Relaxed structures: Pm-3m MgPd(110) on Im-3m W(110)

1 cell of MgPd(110) on 2 of W(110), with [001] along [001]; the film is strained by +0.5% and +0.5% in the plane and −0.2% along its normal. The learned potential PET-MAD placed the film on the substrate, for up to three pairs of terminations. DFT then relaxed up to 6 Å on each side of the interface, with the rest of the substrate held and the rest of the film rigid, and the same atoms of each slab alone.

The interface (6 Mg, 6 Pd and 12 W atoms), relaxed in r2SCAN+rVV10:
24
Lattice="1.8238 2.5792 0 -3.6475 2.5792 0 0 0 38.4" pbc="T T F"
W -1.823 1.292 6.97
W 0.913 1.292 6.97
W 0.001 0.001 9.121
W -0.911 2.58 9.121
W -1.824 1.29 11.349
W 0.912 1.29 11.349
W -0.001 0 13.578
W -0.913 2.58 13.587
W -1.825 1.291 15.805
W 0.911 1.29 15.825
W -0.002 0.001 18.009
W -0.913 2.58 18.029
Pd -1.825 1.29 20.274
Mg 0.911 1.29 20.391
Mg -0.908 2.577 22.542
Pd -3.644 2.577 22.579
Pd -1.812 1.282 24.771
Mg -2.725 3.861 24.779
Pd -3.634 2.57 26.99
Mg -0.898 2.57 26.99
Pd -1.81 1.281 29.2
Mg -2.722 3.861 29.169
Pd -3.638 2.577 31.254
Mg -0.902 2.578 31.474

The strained slab of Pm-3m MgPd(110) alone (6 Mg and 6 Pd atoms), relaxed in r2SCAN+rVV10:
12
Lattice="1.8238 2.5792 0 -3.6475 2.5792 0 0 0 25.6" pbc="T T F"
Mg -2.723 3.864 7.134
Pd -1.811 1.283 7.429
Pd -3.633 2.571 9.454
Mg -0.897 2.57 9.512
Pd -1.808 1.28 11.714
Mg -2.72 3.859 11.681
Pd -3.631 2.569 13.905
Mg -0.896 2.569 13.905
Pd -1.808 1.28 16.114
Mg -2.72 3.86 16.084
Pd -3.636 2.576 18.169
Mg -0.9 2.577 18.388
